Relaxed structures from a DFT study of these cases:
- tricarbonyl(2,3-dimethylbutadiene)ruthenium adsorbed on a full inhibitor layer of butanal (bound by butanal → C4H7O* + ½ H2; 5.6 per nm²) on bare TiN(100)
- the reaction Ru(dmbd)(CO)3 → Ru(dmbd)(CO)2* + CO* (Ru(dmbd)(CO)3 = tricarbonyl(2,3-dimethylbutadiene)ruthenium) at a full inhibitor layer of butanal (bound by butanal → C4H7O* + ½ H2; 5.6 per nm²) on bare TiN(100)
- the reaction [C4H7O]* + Ru(dmbd)(CO)3 → [C4H7O]Ru(dmbd)(CO)2* + CO (Ru(dmbd)(CO)3 = tricarbonyl(2,3-dimethylbutadiene)ruthenium) at a full inhibitor layer of butanal (bound by butanal → C4H7O* + ½ H2; 5.6 per nm²) on bare TiN(100)
- the reaction Ru(dmbd)(CO)3 → Ru(CO)3* + dmbd* (Ru(dmbd)(CO)3 = tricarbonyl(2,3-dimethylbutadiene)ruthenium) at a full inhibitor layer of butanal (bound by butanal → C4H7O* + ½ H2; 5.6 per nm²) on bare TiN(100)
- tricarbonyl(2,3-dimethylbutadiene)ruthenium adsorbed on a full inhibitor layer of butanal (bound by butanal → C4H7O* + ½ H2; 5.6 per nm²), less one molecule per cell, on bare TiN(100)
- the reaction Ru(dmbd)(CO)3 → Ru(dmbd)(CO)2* + CO* (Ru(dmbd)(CO)3 = tricarbonyl(2,3-dimethylbutadiene)ruthenium) at a full inhibitor layer of butanal (bound by butanal → C4H7O* + ½ H2; 5.6 per nm²), less one molecule per cell, on bare TiN(100)
- the reaction [C4H7O]* + Ru(dmbd)(CO)3 → [C4H7O]Ru(dmbd)(CO)2* + CO (Ru(dmbd)(CO)3 = tricarbonyl(2,3-dimethylbutadiene)ruthenium) at a full inhibitor layer of butanal (bound by butanal → C4H7O* + ½ H2; 5.6 per nm²), less one molecule per cell, on bare TiN(100)
- the reaction Ru(dmbd)(CO)3 → Ru(CO)3* + dmbd* (Ru(dmbd)(CO)3 = tricarbonyl(2,3-dimethylbutadiene)ruthenium) at a full inhibitor layer of butanal (bound by butanal → C4H7O* + ½ H2; 5.6 per nm²), less one molecule per cell, on bare TiN(100)

They can include metastable forms and reference structures, such as a clean host or a free molecule. Learned potentials proposed many of the starting structures, and made any amorphous part.

A slab (C45H73N80O12RuTi80), relaxed in r2SCAN+rVV10 with the first 80 atoms held:
291
Lattice="13.3585 0 0 0 13.3585 0 0 0 30" pbc="T T F"
N 0 0 6
N 6.679 0 6
Ti 4.676 0.668 6
Ti 11.355 0.668 6
N 2.672 1.336 6
N 9.351 1.336 6
Ti 0.668 2.004 6
Ti 7.347 2.004 6
N 5.343 2.672 6
N 12.023 2.672 6
Ti 3.34 3.34 6
Ti 10.019 3.34 6
N 1.336 4.008 6
N 8.015 4.008 6
Ti 6.011 4.676 6
Ti 12.691 4.676 6
N 4.008 5.343 6
N 10.687 5.343 6
Ti 2.004 6.011 6
Ti 8.683 6.011 6
N 0 6.679 6
N 6.679 6.679 6
Ti 4.676 7.347 6
Ti 11.355 7.347 6
N 2.672 8.015 6
N 9.351 8.015 6
Ti 0.668 8.683 6
Ti 7.347 8.683 6
N 5.343 9.351 6
N 12.023 9.351 6
Ti 3.34 10.019 6
Ti 10.019 10.019 6
N 1.336 10.687 6
N 8.015 10.687 6
Ti 6.011 11.355 6
Ti 12.691 11.355 6
N 4.008 12.023 6
N 10.687 12.023 6
Ti 2.004 12.691 6
Ti 8.683 12.691 6
Ti 0 0 8.112
Ti 6.679 0 8.112
N 4.676 0.668 8.112
N 11.355 0.668 8.112
Ti 2.672 1.336 8.112
Ti 9.351 1.336 8.112
N 0.668 2.004 8.112
N 7.347 2.004 8.112
Ti 5.343 2.672 8.112
Ti 12.023 2.672 8.112
N 3.34 3.34 8.112
N 10.019 3.34 8.112
Ti 1.336 4.008 8.112
Ti 8.015 4.008 8.112
N 6.011 4.676 8.112
N 12.691 4.676 8.112
Ti 4.008 5.343 8.112
Ti 10.687 5.343 8.112
N 2.004 6.011 8.112
N 8.683 6.011 8.112
Ti 0 6.679 8.112
Ti 6.679 6.679 8.112
N 4.676 7.347 8.112
N 11.355 7.347 8.112
Ti 2.672 8.015 8.112
Ti 9.351 8.015 8.112
N 0.668 8.683 8.112
N 7.347 8.683 8.112
Ti 5.343 9.351 8.112
Ti 12.023 9.351 8.112
N 3.34 10.019 8.112
N 10.019 10.019 8.112
Ti 1.336 10.687 8.112
Ti 8.015 10.687 8.112
N 6.011 11.355 8.112
N 12.691 11.355 8.112
Ti 4.008 12.023 8.112
Ti 10.687 12.023 8.112
N 2.004 12.691 8.112
N 8.683 12.691 8.112
Ti 4.672 0.646 10.22
Ti 11.364 0.67 10.231
N 2.674 1.336 10.224
Ti 0.659 1.969 10.212
Ti 7.353 2.023 10.217
N 5.344 2.665 10.242
N 12.02 2.673 10.235
Ti 3.36 3.355 10.195
Ti 10.007 3.351 10.219
N 1.33 4.007 10.23
Ti 6.011 4.674 10.238
Ti 12.659 4.688 10.211
Ti 2.036 6.024 10.23
Ti 8.707 6.005 10.23
N 0.002 6.68 10.24
Ti 4.673 7.346 10.232
Ti 11.336 7.359 10.227
Ti 0.652 8.686 10.225
Ti 7.352 8.707 10.239
Ti 3.37 10.019 10.228
Ti 10.024 10.002 10.229
N 1.34 10.681 10.235
Ti 6.005 11.332 10.221
Ti 12.684 11.362 10.223
N 10.683 12.021 10.242
Ti 2 12.684 10.219
Ti 8.678 12.673 10.226
N 6.681 13.355 10.236
N 9.353 1.333 10.256
N 8.012 4.012 10.264
N 4.016 5.346 10.262
N 10.689 5.349 10.265
N 6.689 6.684 10.268
N 2.67 8.022 10.253
N 9.343 8.015 10.273
N 5.348 9.342 10.278
N 12.023 9.353 10.269
N 8.017 10.689 10.272
N 4.008 12.021 10.262
N 0 13.352 10.263
Ti 6.673 0.006 12.211
Ti 2.667 1.33 12.202
Ti 12.043 2.666 12.226
Ti 1.348 4.019 12.202
Ti 0.007 6.676 12.222
Ti 1.328 10.693 12.214
Ti 10.695 12.038 12.229
N 4.673 0.674 12.327
Ti 9.346 1.336 12.323
N 0.679 2.012 12.316
N 7.324 1.981 12.293
Ti 5.326 2.672 12.297
N 3.311 3.317 12.256
N 10.048 3.339 12.286
N 6.034 4.673 12.332
N 12.717 4.668 12.329
N 8.681 5.993 12.288
Ti 6.678 6.669 12.297
N 4.68 7.315 12.303
N 11.369 7.349 12.322
Ti 2.678 7.989 12.327
N 0.678 8.683 12.337
N 7.325 8.695 12.303
N 3.323 10.039 12.272
N 10.027 10.037 12.313
N 6.005 11.364 12.324
N 12.698 11.367 12.311
N 2.003 12.692 12.315
N 8.686 12.709 12.328
N 11.351 0.677 12.356
Ti 8.009 3.996 12.427
Ti 3.995 5.327 12.439
N 1.995 6.002 12.373
Ti 0.004 0.004 12.543
Ti 10.693 5.33 12.533
Ti 9.371 8.026 12.47
Ti 12.042 9.35 12.548
Ti 5.343 9.351 12.482
Ti 4.005 12.042 12.535
Ti 8.01 10.706 12.554
O 8.189 3.661 14.337
O 4.069 4.923 14.335
O 9.124 8.01 14.317
O 0.011 0.073 14.394
O 10.75 5.386 14.37
O 4.936 9.198 14.352
O 12.045 9.449 14.381
O 7.923 10.824 14.388
O 3.906 12.093 14.389
H 7.863 1.036 14.692
H 0.645 2.645 14.728
H 3.487 2.366 14.848
C 9.05 2.777 14.779
C 4.868 3.961 14.764
H 7.804 5.751 14.818
H 3.557 6.937 14.78
C 3.688 9.04 14.752
C 8.86 1.427 14.869
C 3.01 7.867 14.88
H 0.848 8.157 14.909
C 4.531 2.661 14.965
H 5.896 4.256 14.985
C 8.036 7.83 15.046
H 3.167 9.969 14.998
H 10.014 3.19 15.103
H 11.598 7.1 15.114
H 1.291 5.691 15.164
C 7.366 6.668 15.202
H 6.221 11.665 15.181
H 2.45 13.292 15.217
H 5.448 0.747 15.316
C 11.107 6.164 15.392
H 10.385 10.057 15.411
C 11.478 10.068 15.42
C 7.194 11.233 15.43
C 3.139 12.466 15.416
C 13.247 0.833 15.472
H 9.718 12.908 15.46
C 0.206 2.134 15.583
C 1.655 7.795 15.558
H 7.682 8.725 15.56
H 10.787 0.938 15.654
C 5.433 1.756 15.747
H 6.45 2.152 15.7
C 9.752 0.604 15.753
H 5.339 6.238 15.794
C 1.346 6.375 16.018
C 6.285 6.561 16.235
H 12.853 0.301 16.34
H 13.265 10.63 16.346
H 1.649 8.469 16.423
C 12.178 10.651 16.402
H 0.396 6.322 16.551
C 3.162 11.871 16.617
H 12.931 3.858 16.66
C 10.869 5.872 16.676
H 2.135 6.001 16.674
H 6.096 7.555 16.656
C 7.591 11.076 16.7
H 2.122 3.626 16.819
H 3.86 11.051 16.776
C 0.069 2.9 16.858
H 6.924 4.6 16.928
H 10.335 4.955 16.921
H 8.545 10.585 16.88
C 9.285 0.761 17.205
C 4.993 1.671 17.21
H 8.224 0.516 17.288
H 3.976 1.286 17.285
C 6.693 5.586 17.342
H 11.76 7.664 17.375
H 10.447 11.323 17.416
H 9.412 1.798 17.526
H 12.778 2.349 17.548
C 1.425 3.158 17.519
H 1.759 13.189 17.527
C 11.531 11.342 17.555
H 5.865 11.962 17.566
H 11.813 12.402 17.56
H 5.018 2.662 17.671
H 5.648 1.007 17.778
C 11.254 6.786 17.792
H 1.47 11.494 17.848
C 2.267 12.245 17.753
H 9.834 0.116 17.892
H 1.875 2.221 17.853
H 7.586 5.942 17.857
H 3.975 7.173 17.873
C 6.778 11.452 17.89
H 9.341 7.787 18.017
H 5.903 5.464 18.086
H 5.832 9.517 18.175
H 3.582 8.901 18.268
H 1.331 3.817 18.383
H 11.979 6.29 18.453
H 0.455 8.37 18.494
H 7.33 12.166 18.514
H 3.861 5.34 18.625
C 10.054 7.228 18.63
C 3.489 7.859 18.557
C 6.429 10.232 18.745
C 11.886 10.753 18.92
H 9.527 6.367 19.044
H 11.621 9.696 18.968
H 7.334 9.714 19.07
H 12.955 10.842 19.119
C 3.004 12.328 19.088
H 3.758 13.116 19.078
C 2.261 7.497 19.209
C 1.148 8.489 19.333
H 1.544 9.505 19.284
H 3.517 11.388 19.302
H 10.358 7.859 19.468
C 3.376 5.377 19.595
H 5.867 10.517 19.637
H 11.355 11.276 19.719
H 0.27 5.283 19.847
C 2.201 6.188 19.768
H 2.315 12.524 19.913
H 3.397 4.434 20.131
O 6.994 7.109 20.346
H 0.573 8.387 20.253
C 5.855 7.151 20.449
C 1.015 5.688 20.539
Ru 3.95 7.241 20.624
H 0.529 6.466 21.126
H 1.309 4.881 21.21
C 3.851 9.009 21.337
O 3.765 10.075 21.752
C 3.803 6.43 22.347
O 3.688 5.908 23.36

A slab (C36H63N80O9Ti80), relaxed in r2SCAN+rVV10 with the first 80 atoms held:
268
Lattice="13.3585 0 0 0 13.3585 0 0 0 27.5" pbc="T T F"
N 0 0 6
N 6.679 0 6
Ti 4.676 0.668 6
Ti 11.355 0.668 6
N 2.672 1.336 6
N 9.351 1.336 6
Ti 0.668 2.004 6
Ti 7.347 2.004 6
N 5.343 2.672 6
N 12.023 2.672 6
Ti 3.34 3.34 6
Ti 10.019 3.34 6
N 1.336 4.008 6
N 8.015 4.008 6
Ti 6.011 4.676 6
Ti 12.691 4.676 6
N 4.008 5.343 6
N 10.687 5.343 6
Ti 2.004 6.011 6
Ti 8.683 6.011 6
N 0 6.679 6
N 6.679 6.679 6
Ti 4.676 7.347 6
Ti 11.355 7.347 6
N 2.672 8.015 6
N 9.351 8.015 6
Ti 0.668 8.683 6
Ti 7.347 8.683 6
N 5.343 9.351 6
N 12.023 9.351 6
Ti 3.34 10.019 6
Ti 10.019 10.019 6
N 1.336 10.687 6
N 8.015 10.687 6
Ti 6.011 11.355 6
Ti 12.691 11.355 6
N 4.008 12.023 6
N 10.687 12.023 6
Ti 2.004 12.691 6
Ti 8.683 12.691 6
Ti 0 0 8.112
Ti 6.679 0 8.112
N 4.676 0.668 8.112
N 11.355 0.668 8.112
Ti 2.672 1.336 8.112
Ti 9.351 1.336 8.112
N 0.668 2.004 8.112
N 7.347 2.004 8.112
Ti 5.343 2.672 8.112
Ti 12.023 2.672 8.112
N 3.34 3.34 8.112
N 10.019 3.34 8.112
Ti 1.336 4.008 8.112
Ti 8.015 4.008 8.112
N 6.011 4.676 8.112
N 12.691 4.676 8.112
Ti 4.008 5.343 8.112
Ti 10.687 5.343 8.112
N 2.004 6.011 8.112
N 8.683 6.011 8.112
Ti 0 6.679 8.112
Ti 6.679 6.679 8.112
N 4.676 7.347 8.112
N 11.355 7.347 8.112
Ti 2.672 8.015 8.112
Ti 9.351 8.015 8.112
N 0.668 8.683 8.112
N 7.347 8.683 8.112
Ti 5.343 9.351 8.112
Ti 12.023 9.351 8.112
N 3.34 10.019 8.112
N 10.019 10.019 8.112
Ti 1.336 10.687 8.112
Ti 8.015 10.687 8.112
N 6.011 11.355 8.112
N 12.691 11.355 8.112
Ti 4.008 12.023 8.112
Ti 10.687 12.023 8.112
N 2.004 12.691 8.112
N 8.683 12.691 8.112
Ti 4.663 0.633 10.203
Ti 11.364 0.663 10.233
N 2.673 1.339 10.228
N 9.36 1.332 10.249
Ti 0.665 1.988 10.227
Ti 7.375 2.021 10.2
N 5.344 2.667 10.227
N 12.021 2.673 10.237
Ti 3.331 3.37 10.206
Ti 10.009 3.357 10.22
N 1.328 4.008 10.247
Ti 6.023 4.692 10.233
Ti 12.683 4.684 10.226
Ti 2.028 6.013 10.228
Ti 8.699 5.999 10.237
N -0.001 6.684 10.241
Ti 4.672 7.335 10.24
Ti 11.333 7.363 10.23
Ti 0.648 8.69 10.229
Ti 7.351 8.691 10.24
Ti 3.368 10.027 10.218
Ti 10.029 10.008 10.236
N 1.336 10.683 10.233
Ti 6.008 11.329 10.209
Ti 12.673 11.36 10.23
N 10.682 12.021 10.243
Ti 1.993 12.687 10.215
Ti 8.687 12.667 10.225
N 6.682 13.355 10.226
N 8.013 4.011 10.269
N 4.017 5.344 10.268
N 10.693 5.35 10.266
N 6.688 6.683 10.273
N 2.669 8.023 10.252
N 9.344 8.014 10.276
N 5.346 9.337 10.27
N 12.02 9.354 10.273
N 8.017 10.683 10.268
N 4.007 12.021 10.258
N 0 13.356 10.266
Ti 6.676 0.001 12.194
Ti 2.669 1.333 12.203
Ti 5.352 2.67 12.199
Ti 12.045 2.665 12.224
Ti 13.352 6.691 12.218
Ti 1.329 10.693 12.211
N 4.681 0.689 12.327
N 11.357 0.684 12.336
Ti 9.343 1.339 12.305
N 7.328 1.972 12.277
N 3.341 3.3 12.276
N 10.046 3.335 12.288
Ti 1.345 4.021 12.303
N 12.705 4.679 12.333
N 1.995 6.031 12.306
N 8.683 5.982 12.282
Ti 6.68 6.655 12.336
N 4.674 7.312 12.328
N 11.364 7.359 12.334
Ti 2.675 8.006 12.324
N 0.672 8.692 12.345
N 7.32 8.697 12.286
N 3.324 10.047 12.266
N 10.02 10.03 12.319
N 6.005 11.365 12.29
N 12.694 11.358 12.313
Ti 10.681 12.045 12.262
N 2.012 12.692 12.301
N 8.673 12.706 12.314
N 0.678 2.007 12.367
N 6.019 4.655 12.372
Ti 4.011 5.321 12.44
Ti 5.339 9.35 12.44
Ti 8.006 3.983 12.453
Ti 10.688 5.324 12.532
Ti 9.376 8.031 12.464
Ti 7.988 10.694 12.531
Ti 4.014 12.043 12.514
Ti 0.016 13.357 12.537
Ti 12.034 9.37 12.613
O 3.701 4.987 14.34
O 9.046 7.959 14.318
O 4.975 9.227 14.346
O 8.169 3.551 14.352
O 10.683 5.349 14.372
O 12.017 9.432 14.437
O 7.86 10.75 14.359
O 4.035 12.119 14.358
H 11.195 12.695 14.419
O 0.075 13.275 14.386
H 1.216 5.73 14.677
C 3.727 9.158 14.735
H 9.53 12.012 14.679
H 7.93 0.906 14.783
C 9.066 2.69 14.77
C 2.703 4.278 14.811
H 3.363 7.058 14.816
C 7.843 7.705 14.824
C 8.921 1.339 14.91
C 1.41 4.69 14.914
H 8.014 5.617 14.9
C 2.931 8.055 14.862
H 10.038 3.128 15.03
H 3.27 10.125 14.966
C 7.355 6.463 15.051
H 7.246 8.582 15.067
C 10.364 12.551 15.121
H 2.962 3.269 15.168
H 0.828 7.609 15.165
H 12.752 4.077 15.284
H 1.283 1.213 15.4
H 5.565 5.376 15.419
H 11.696 6.793 15.414
H 1.268 9.263 15.43
H 6.394 11.735 15.402
H 3.301 0.308 15.486
C 0.472 0.489 15.514
C 10.978 5.973 15.508
C 7.289 11.118 15.505
C 3.738 12.664 15.529
C 1.623 8.239 15.582
C 9.929 0.542 15.693
C 0.382 3.993 15.747
H 5.433 7.1 15.716
C 11.573 9.399 15.694
H 0.606 2.93 15.816
C 6.095 6.237 15.826
H 10.602 8.913 15.81
H 10.812 1.163 15.873
H 10.768 11.902 15.897
H 13.187 10.412 16.566
C 13.296 0.242 16.716
H 9.489 0.347 16.681
C 10.462 5.653 16.701
C 12.237 9.912 16.739
H 8.634 10.102 16.734
C 7.751 10.739 16.704
H 4.38 11.065 16.707
C 3.936 12.058 16.707
H 9.726 4.854 16.758
H 12.504 12.862 16.771
C 0.336 4.6 17.15
H 0.133 5.67 17.104
C 1.773 7.957 17.076
H 2.193 6.962 17.242
C 6.362 5.989 17.312
H 7.06 5.16 17.452
H 2.455 8.684 17.524
H 0.813 8.017 17.594
H 1.296 4.461 17.655
H 11.566 7.142 17.725
H 1.009 1.766 17.753
H 12.912 4.142 17.753
H 5.435 5.744 17.836
H 6.798 6.874 17.78
H 6.33 11.858 17.808
H 3.033 0.238 17.86
H 11.863 2.244 17.922
C 0.277 0.981 17.967
C 10.826 6.37 17.958
H 9.105 7.695 17.996
C 7.105 11.111 17.997
C 3.534 12.637 18.02
H 10.722 9.42 18.143
C 11.729 9.847 18.142
H 1.718 11.47 18.219
H 11.062 11.904 18.338
H 6.592 10.235 18.418
C 12.387 1.585 18.617
H 4.419 12.848 18.635
H 0.75 0.311 18.695
H 11.313 5.679 18.658
C 9.62 6.995 18.659
H 12.351 9.158 18.731
H 8.598 12.535 18.678
C 11.721 11.2 18.849
C 2.622 11.683 18.794
H 11.69 0.798 18.912
H 8.897 6.229 18.944
H 12.723 11.634 18.873
H 3.129 10.734 18.979
C 8.095 11.633 19.034
H 8.865 10.888 19.244
H 12.644 2.161 19.509
H 9.921 7.528 19.563
H 2.331 12.101 19.76
H 11.373 11.104 19.88
H 7.595 11.872 19.974

A slab (C45H73N80O12RuTi80), relaxed in r2SCAN+rVV10 with the first 80 atoms held:
291
Lattice="13.3585 0 0 0 13.3585 0 0 0 30" pbc="T T F"
N 0 0 6
N 6.679 0 6
Ti 4.676 0.668 6
Ti 11.355 0.668 6
N 2.672 1.336 6
N 9.351 1.336 6
Ti 0.668 2.004 6
Ti 7.347 2.004 6
N 5.343 2.672 6
N 12.023 2.672 6
Ti 3.34 3.34 6
Ti 10.019 3.34 6
N 1.336 4.008 6
N 8.015 4.008 6
Ti 6.011 4.676 6
Ti 12.691 4.676 6
N 4.008 5.343 6
N 10.687 5.343 6
Ti 2.004 6.011 6
Ti 8.683 6.011 6
N 0 6.679 6
N 6.679 6.679 6
Ti 4.676 7.347 6
Ti 11.355 7.347 6
N 2.672 8.015 6
N 9.351 8.015 6
Ti 0.668 8.683 6
Ti 7.347 8.683 6
N 5.343 9.351 6
N 12.023 9.351 6
Ti 3.34 10.019 6
Ti 10.019 10.019 6
N 1.336 10.687 6
N 8.015 10.687 6
Ti 6.011 11.355 6
Ti 12.691 11.355 6
N 4.008 12.023 6
N 10.687 12.023 6
Ti 2.004 12.691 6
Ti 8.683 12.691 6
Ti 0 0 8.112
Ti 6.679 0 8.112
N 4.676 0.668 8.112
N 11.355 0.668 8.112
Ti 2.672 1.336 8.112
Ti 9.351 1.336 8.112
N 0.668 2.004 8.112
N 7.347 2.004 8.112
Ti 5.343 2.672 8.112
Ti 12.023 2.672 8.112
N 3.34 3.34 8.112
N 10.019 3.34 8.112
Ti 1.336 4.008 8.112
Ti 8.015 4.008 8.112
N 6.011 4.676 8.112
N 12.691 4.676 8.112
Ti 4.008 5.343 8.112
Ti 10.687 5.343 8.112
N 2.004 6.011 8.112
N 8.683 6.011 8.112
Ti 0 6.679 8.112
Ti 6.679 6.679 8.112
N 4.676 7.347 8.112
N 11.355 7.347 8.112
Ti 2.672 8.015 8.112
Ti 9.351 8.015 8.112
N 0.668 8.683 8.112
N 7.347 8.683 8.112
Ti 5.343 9.351 8.112
Ti 12.023 9.351 8.112
N 3.34 10.019 8.112
N 10.019 10.019 8.112
Ti 1.336 10.687 8.112
Ti 8.015 10.687 8.112
N 6.011 11.355 8.112
N 12.691 11.355 8.112
Ti 4.008 12.023 8.112
Ti 10.687 12.023 8.112
N 2.004 12.691 8.112
N 8.683 12.691 8.112
Ti 4.696 0.641 10.24
Ti 11.369 0.656 10.23
N 2.679 1.34 10.227
Ti 0.659 1.978 10.209
Ti 7.35 1.995 10.234
N 5.347 2.663 10.233
N 12.019 2.675 10.231
Ti 3.358 3.365 10.203
Ti 10.001 3.354 10.21
N 1.33 4.01 10.236
Ti 6.02 4.67 10.229
Ti 12.664 4.696 10.212
Ti 2.036 6.024 10.224
Ti 8.711 6.006 10.227
N 0.001 6.685 10.244
Ti 4.668 7.334 10.235
Ti 11.333 7.367 10.226
Ti 0.645 8.691 10.228
Ti 7.35 8.708 10.235
Ti 3.367 10.022 10.224
Ti 10.025 10.006 10.239
N 1.338 10.684 10.236
Ti 6.017 11.359 10.248
Ti 12.682 11.362 10.23
N 10.678 12.021 10.247
Ti 1.989 12.69 10.217
N 6.682 13.357 10.201
N 9.355 1.329 10.256
N 8.013 4.007 10.265
N 4.017 5.344 10.263
N 10.691 5.35 10.266
N 6.689 6.681 10.263
N 2.668 8.026 10.251
N 9.343 8.015 10.276
N 5.344 9.343 10.267
N 12.019 9.356 10.273
N 8.017 10.686 10.278
N 4.006 12.025 10.272
Ti 8.656 12.672 10.255
N 0 13.354 10.268
Ti 2.668 1.339 12.2
Ti 12.039 2.668 12.208
Ti 1.341 4.023 12.221
Ti 0.004 6.693 12.223
Ti 1.322 10.692 12.217
N 4.648 0.689 12.311
N 11.366 0.685 12.333
Ti 9.361 1.349 12.311
N 0.674 2.021 12.343
N 7.343 1.992 12.282
Ti 5.346 2.684 12.283
N 3.322 3.323 12.276
N 10.048 3.331 12.272
N 6.03 4.672 12.345
N 12.713 4.675 12.33
N 1.986 6.013 12.345
N 8.688 5.979 12.275
Ti 6.673 6.647 12.279
N 4.678 7.317 12.304
N 11.364 7.358 12.312
Ti 2.679 8.01 12.321
N 0.674 8.69 12.34
N 7.32 8.685 12.281
N 3.316 10.05 12.279
N 10.018 10.021 12.316
N 5.992 11.325 12.305
N 12.695 11.364 12.325
Ti 10.686 12.047 12.261
N 2.002 12.698 12.322
N 8.708 12.689 12.325
Ti 6.666 13.333 12.291
Ti 5.332 9.372 12.433
Ti 8.025 3.986 12.463
Ti 3.996 5.318 12.488
Ti 10.701 5.325 12.52
Ti 9.359 8.008 12.505
Ti 3.986 12.058 12.475
Ti 0.017 0.019 12.562
Ti 12.02 9.355 12.598
Ti 8.01 10.665 12.585
H 8.185 1.077 14.336
O 8.284 3.666 14.347
O 3.867 5.18 14.332
O 8.994 7.823 14.321
O 0.059 0.063 14.422
O 5.221 2.723 14.446
O 10.812 5.33 14.35
O 4.956 9.291 14.352
O 11.987 9.349 14.406
O 7.984 10.549 14.407
O 4.031 12.209 14.425
C 6.657 13.009 14.405
H 1.992 3.313 14.536
H 11.146 12.828 14.46
H 3.492 7.112 14.701
H 7.009 8.198 14.746
C 9.074 1.476 14.816
C 7.802 7.456 14.819
C 2.976 8.053 14.844
C 3.719 9.192 14.777
H 9.565 12.01 14.781
C 9.095 2.836 14.94
H 1.007 7.246 15.105
H 3.256 10.139 15.081
C 10.36 12.627 15.199
H 1.104 8.975 15.331
H 2.768 0.121 15.415
H 12.732 1.713 15.427
C 5.17 1.991 15.363
C 2.22 3.881 15.441
C 3.191 4.806 15.401
H 12.501 4.896 15.427
C 7.557 6.282 15.425
C 11.49 5.317 15.492
H 8.359 5.561 15.503
C 1.638 8.041 15.526
O 6.721 12.717 15.516
C 3.592 12.757 15.514
C 13.188 0.725 15.555
H 9.842 3.301 15.595
H 5.948 4.943 15.69
H 5.48 6.636 15.714
C 11.789 9.175 15.711
C 7.597 10.275 15.654
C 9.812 0.575 15.762
H 6.521 10.158 15.764
C 6.249 5.932 16.048
H 11.169 8.314 15.963
H 10.842 12.044 15.984
H 10.622 1.143 16.22
H 3.498 5.313 16.317
H 12.916 10.825 16.273
H 0.442 3.427 16.501
H 9.131 0.31 16.585
H 10 6.211 16.64
C 12.329 9.982 16.631
H 9.488 10.209 16.553
C 1.524 3.424 16.678
C 10.998 5.779 16.65
C 8.416 10.128 16.699
C 0.118 0.222 16.764
Ru 5.582 0.91 16.819
H 1.771 2.366 16.821
H 4.747 11.594 16.814
C 4.04 12.422 16.785
H 0.571 12.595 16.76
C 1.765 7.83 17.034
C 6.996 1.973 17.309
H 2.388 6.964 17.253
H 1.822 10.932 17.421
H 12.065 2.581 17.529
H 0.788 7.682 17.499
H 2.241 8.694 17.497
C 6.298 5.913 17.579
O 7.846 2.64 17.706
H 2.432 0.016 17.798
H 12.618 5.13 17.869
H 1.494 5.236 17.873
H 7.111 5.282 17.944
C 1.813 4.198 17.954
H 5.363 5.521 17.99
C 11.712 5.734 17.959
H 6.444 6.918 17.977
H 8.564 7.714 17.959
H 6.817 9.602 17.989
C 3.145 12.571 17.987
C 13.314 0.876 18.107
H 3.486 1.814 18.124
H 4.708 3.073 18.124
C 7.897 9.778 18.056
C 12.161 9.821 18.104
H 2.873 4.187 18.208
H 12.046 6.742 18.239
H 11.179 1.254 18.28
C 12.12 1.807 18.298
C 4.558 1.997 18.272
H 11.627 8.889 18.307
C 2.394 11.277 18.288
H 0.872 1.427 18.359
H 10.404 11.076 18.405
H 11.93 11.938 18.51
H 13.147 9.717 18.573
H 3.092 10.48 18.556
H 5.981 12.186 18.561
C 6.335 13.226 18.577
H 7.432 13.153 18.589
C 8.594 8.555 18.654
H 8.021 10.626 18.744
H 1.274 3.751 18.793
C 11.434 10.999 18.758
H 13.264 0.087 18.863
H 10.47 4.187 18.85
H 9.64 8.774 18.869
H 3.717 12.862 18.87
C 10.818 5.196 19.077
H 1.702 11.409 19.124
H 9.934 5.827 19.199
H 12.188 2.312 19.263
H 8.119 8.246 19.588
C 4.987 1.599 19.654
C 5.844 0.578 19.803
H 11.415 10.9 19.846
H 11.35 5.173 20.03
H 4.602 3.463 20.64
H 3.261 2.334 20.691
C 4.354 2.402 20.75
C 6.347 0.042 21.109
H 7.441 0.081 21.137
H 6.078 12.344 21.215
H 4.657 2.087 21.748
H 5.969 0.576 21.98
